Relaxed structures: Zn0.4375Cd0.5625S/Cd0.25Mg0.75S on GaAs(001)

Each layer is strained to the substrate's lattice, and an alloy is one quasirandom cell.

A superlattice of the two layers (Cd21Mg17S48Zn10), relaxed in r2SCAN:
96
Lattice="7.9917 0 0 0 7.9917 0 0 0 34.2026" pbc="T T T"
Zn 0.012 0.025 0.617
Cd 3.979 0.023 0.63
Zn 0.013 3.969 0.652
Cd 3.98 3.969 0.723
S 6.112 0 1.969
S 1.878 0.105 2.03
S 6.133 3.994 2.04
S 1.856 3.883 2.099
Zn 1.921 1.965 3.454
Cd 6.043 1.968 3.535
Cd 1.936 6.017 3.478
Cd 6.059 6.023 3.527
S 3.844 1.99 4.793
S 0.136 1.868 4.965
S 3.983 5.99 4.952
S 0.016 6.113 5.116
Zn 0.038 0.039 6.427
Cd 3.934 0.047 6.431
Cd 0.034 3.943 6.393
Cd 3.922 3.937 6.42
S 6.111 0.13 7.752
S 1.857 0.001 7.897
S 5.993 3.876 7.866
S 1.959 3.996 8.009
Zn 1.922 1.97 9.199
Zn 6.068 1.971 9.189
Zn 1.919 6.023 9.207
Cd 6.07 6.031 9.195
S 3.993 1.949 10.309
S 3.873 6.028 10.447
S 0.001 1.986 10.575
S 0.125 6.005 10.707
Cd 3.931 3.941 11.841
Zn 0.038 0.041 11.936
Cd 3.93 0.048 11.948
Zn 0.037 3.956 11.906
S 6.097 0.007 13.233
S 6.078 3.989 13.173
S 1.893 3.865 13.343
S 1.87 0.134 13.403
Cd 6.008 2.02 14.747
Cd 1.968 5.976 14.747
Cd 6.017 5.973 14.721
Zn 1.959 2.021 14.791
S 3.887 2.007 16.15
S 0.088 2.074 16.189
S 7.972 5.926 16.293
S 4.006 5.991 16.251
Mg 3.995 0.027 17.594
Mg 3.998 3.974 17.615
Cd 7.972 0.034 17.677
Mg 7.982 3.972 17.697
S 2.015 3.987 19.019
S 2.075 0.01 19.065
S 5.9 0.026 19.125
S 5.97 3.967 19.078
Mg 5.981 2.008 20.542
Mg 5.982 5.983 20.481
Cd 2.014 2.013 20.593
Cd 2.013 5.98 20.57
S 4.074 2.002 22.048
S 7.92 1.999 22.022
S 4.089 5.99 22.005
S 7.906 5.994 21.981
Mg 4.028 4.01 23.406
Mg 7.968 4.01 23.403
Mg 4.029 7.978 23.406
Mg 7.971 7.979 23.403
S 5.992 3.998 24.832
S 2.01 4.065 24.75
S 2.008 7.928 24.762
S 5.998 7.988 24.841
Cd 2.038 2.005 26.236
Mg 5.982 2.001 26.22
Mg 2.032 5.991 26.243
Mg 5.981 5.989 26.229
S 7.932 2.057 27.645
S 0.002 5.928 27.581
S 4.085 1.997 27.741
S 4.019 5.996 27.678
Mg 4.055 4.015 29.118
Mg 7.968 4.014 29.071
Mg 4.051 7.974 29.118
Cd 7.954 7.967 29.068
S 1.991 4.008 30.404
S 2.046 7.982 30.479
S 6.041 4.019 30.564
S 5.968 7.968 30.637
Cd 1.952 2.024 31.964
Mg 6.05 2.018 31.97
Cd 1.957 5.969 31.996
Mg 6.057 5.972 32.04
S 4.06 2.029 33.327
S 4.049 5.961 33.387
S 7.947 2.009 33.524
S 7.974 5.981 33.584
